Relaxed surfaces of Ni4AlSi3 (P-6m2)

Miller indices refer to the conventional cell with roughly a = 3.8 Å, c = 7.5 Å. A slab's termination, or an adsorbate's site, needn't be the most stable one. Unless it was free, the lattice is the bulk crystal's, which may come from another functional.

A (0001) slab (4 Al, 16 Ni and 12 Si atoms), relaxed in r2SCAN:
32
Lattice="3.8146 0 0 0 6.6071 0 0 0 28.8925" pbc="T T F"
Si 1.907 1.07 7.177
Ni 0 2.161 8.184
Ni 1.907 5.535 8.21
Si 0 6.592 8.631
Si 1.907 3.302 8.651
Ni 0 4.395 9.378
Ni 1.907 1.124 9.544
Al 0 2.228 10.684
Al 1.907 5.487 10.663
Ni 1.907 1.104 12.02
Ni 0 4.412 11.959
Si 0 0.004 12.4
Si 1.907 3.31 12.46
Ni 1.907 5.496 13.244
Ni 0 2.225 13.263
Si 0 4.412 14.434
Si 1.907 1.109 14.459
Ni 0 2.192 15.649
Ni 1.907 5.529 15.63
Si 0 0.007 16.432
Si 1.907 3.307 16.493
Ni 1.907 1.108 16.933
Ni 0 4.407 16.873
Al 0 2.184 18.229
Al 1.907 5.532 18.209
Ni 0 4.427 19.349
Ni 1.907 1.092 19.515
Si 0 6.605 20.242
Si 1.907 3.289 20.261
Ni 0 2.231 20.682
Ni 1.907 5.465 20.709
Si 0 4.374 21.715

A (0001) slab (2 Al, 8 Ni and 6 Si atoms), relaxed in r2SCAN with the first 6 atoms held:
16
Lattice="3.8146 0 0 -1.9073 3.3035 0 0 0 27.6973" pbc="T T F"
Ni 1.907 1.101 11.99
Si 0 0 12.48
Ni 0 2.202 13.251
Si 1.907 1.101 14.446
Ni 0 2.202 15.641
Si 0 0 16.412
Si 1.907 1.101 7.088
Ni 0 2.202 8.114
Si 0 0 8.698
Ni 1.907 1.101 9.48
Al 0 2.202 10.687
Ni 1.907 1.101 16.895
Al 0 2.202 18.177
Ni 1.907 1.101 19.448
Si 0 0 20.096
Ni 0 2.202 20.556

A (10-13) slab (6 Al, 24 Ni and 18 Si atoms), relaxed in r2SCAN with the first 16 atoms held:
48
Lattice="3.8146 0 0 1.9073 12.4022 0 0 0 25.011" pbc="T T F"
Ni 1.907 0.848 11.009
Si 3.815 4.964 10.986
Ni 1.907 9.081 10.962
Si 3.815 7.906 11.232
Ni 1.907 6.563 11.279
Al 3.815 10.725 11.317
Ni 3.815 2.486 11.355
Si 3.815 0.262 12.063
Ni 3.815 6.441 12.948
Si 1.907 2.324 12.972
Ni 1.907 10.61 12.995
Si 1.907 5.266 13.218
Ni 3.815 3.923 13.265
Al 1.907 8.085 13.303
Ni 3.815 12.248 13.341
Si 3.815 10.025 14.049
Si 1.907 0.632 7.002
Ni 3.814 1.836 7.059
Ni 1.908 6.173 7.191
Si 3.814 10.16 7.153
Ni 1.907 11.711 7.262
Al 1.907 3.484 7.364
Ni 3.815 7.696 7.555
Si 3.815 5.282 7.652
Ni 3.815 3.461 9.002
Si 1.908 7.595 8.994
Ni 3.814 11.748 8.989
Si 1.907 10.471 9.11
Al 3.814 0.932 9.296
Ni 1.907 5.065 9.441
Ni 3.814 9.214 9.368
Si 1.907 2.891 10.066
Ni 1.907 3.793 14.919
Ni 3.815 7.969 14.975
Si 1.907 12.12 14.963
Ni 1.907 1.269 15.266
Si 3.814 2.634 15.283
Al 3.815 5.478 15.27
Ni 1.907 9.627 15.284
Si 1.908 7.535 16.29
Si 3.814 9.512 16.833
Ni 3.814 1.171 16.985
Ni 1.907 5.298 16.981
Ni 1.907 11.125 17.139
Al 1.907 2.817 17.273
Ni 3.815 6.96 17.263
Si 3.814 12.394 17.355
Si 3.815 4.692 17.915

A (10-11) slab (4 Al, 16 Ni and 12 Si atoms), relaxed in r2SCAN with the first 12 atoms held:
32
Lattice="3.8146 0 0 1.9073 8.1553 0 0 0 25.7685" pbc="T T F"
Ni 3.815 0.532 11.036
Si 1.907 3.868 11.31
Ni 3.815 7.088 11.532
Ni 3.815 2.717 12.005
Si 1.907 1.178 12.527
Si 1.907 7.09 12.738
Al 3.815 5.033 13.031
Ni 1.907 3.424 13.522
Ni 3.815 7.349 14.057
Si 3.815 2.529 14.33
Ni 1.907 5.75 14.553
Ni 1.907 1.379 15.025
Al 3.815 7.622 7.282
Ni 1.907 6.115 7.557
Si 3.815 5.021 8.11
Ni 1.907 1.829 8.243
Ni 3.815 0.253 8.499
Ni 1.907 4.082 9
Si 3.815 2.552 9.382
Si 1.907 0.299 9.769
Al 1.907 6.377 9.975
Ni 3.815 4.758 10.495
Si 1.907 8.033 15.507
Si 3.815 5.779 15.768
Al 1.907 3.717 15.985
Ni 3.815 2.168 16.585
Ni 1.907 6.008 17.046
Si 1.907 1.406 17.724
Ni 3.815 4.526 17.695
Ni 3.815 0.083 17.829
Si 3.815 6.868 18.116
Si 1.907 3.707 18.545

A (10-12) slab (10 Al, 40 Ni and 30 Si atoms), relaxed in r2SCAN with the first 28 atoms held:
80
Lattice="7.6292 0 0 0 9.9624 0 0 0 26.3546" pbc="T T F"
Ni 0 0.764 11.06
Ni 3.815 0.764 11.06
Si 1.907 9.101 11.091
Si 5.722 9.101 11.091
Ni 0 5.072 11.935
Ni 3.815 5.072 11.935
Ni 1.907 6.746 11.947
Ni 5.722 6.746 11.947
Ni 1.907 0.977 12.72
Ni 5.722 0.977 12.72
Al 0 2.659 12.74
Al 3.815 2.659 12.74
Si 1.907 4.709 13.084
Si 5.722 4.709 13.084
Si 0 9.842 13.219
Si 3.815 9.842 13.219
Ni 1.907 8.535 13.532
Ni 5.722 8.535 13.532
Si 0 6.91 13.564
Si 3.815 6.91 13.564
Ni 1.907 2.881 14.407
Ni 5.722 2.881 14.407
Ni 0 4.555 14.42
Ni 3.815 4.555 14.42
Al 1.907 0.468 15.212
Al 5.722 0.468 15.212
Ni 0 8.749 15.193
Ni 3.815 8.749 15.193
Ni 7.45 9.442 7.301
Si 5.491 8.389 7.419
Al 0.039 6.965 7.839
Ni 1.869 5.226 7.861
Ni 5.727 5.325 7.875
Al 3.713 6.786 7.888
Si 3.808 4.079 8.023
Si 7.6 4.071 8.009
Si 1.835 9.049 8.007
Ni 1.905 2.836 8.541
Ni 5.7 2.893 8.549
Si 0.085 1.372 8.6
Si 3.704 1.347 8.7
Ni 5.735 0.294 9.002
Ni 3.648 8.959 9.311
Ni 1.905 7.193 9.433
Ni 5.692 7.33 9.489
Ni 0.092 8.842 9.66
Ni 7.628 3.194 10.225
Al 1.916 4.813 10.249
Al 5.695 4.836 10.232
Ni 3.801 3.196 10.257
Si 7.628 6.84 10.592
Si 3.794 6.957 10.626
Si 1.9 2.014 10.656
Si 5.718 2.029 10.655
Si 0.003 2.49 15.565
Si 3.818 2.558 15.601
Si 1.904 7.709 15.801
Si 5.713 7.723 15.828
Si 1.892 4.756 16.01
Si 5.727 4.77 16.001
Ni 3.813 6.347 16.017
Ni 7.61 6.356 15.985
Ni 3.815 0.679 16.814
Ni 5.733 2.328 16.848
Ni 1.909 2.377 16.838
Ni 0.044 0.671 17.066
Ni 1.895 6.556 17.691
Ni 5.71 6.566 17.747
Al 0.024 8.248 17.74
Al 3.716 8.257 17.764
Si 1.942 0.399 18.174
Si 0.004 2.84 18.167
Si 5.771 0.511 18.251
Ni 1.894 4.224 18.34
Ni 5.71 4.215 18.296
Si 3.8 5.461 18.286
Si 7.619 5.514 18.302
Si 3.793 2.615 18.391
Ni 5.631 8.532 19.1
Ni 3.83 0.385 19.255
